Relaxed crystal structures

PbGeS2 (P21/m), relaxed in r2SCAN+rVV10:
{"group": "P2_1/m", "cell": {"a": 4.389, "b": 3.872, "c": 11.195, "beta": 89.06}, "sites": [["Pb", "2e", 0.13, 0.25, 0.1306], ["Ge", "2e", 0.6494, 0.75, 0.3842], ["S", "2e", 0.0027, 0.25, 0.3662], ["S", "2e", 0.559, 0.75, 0.1681]]}
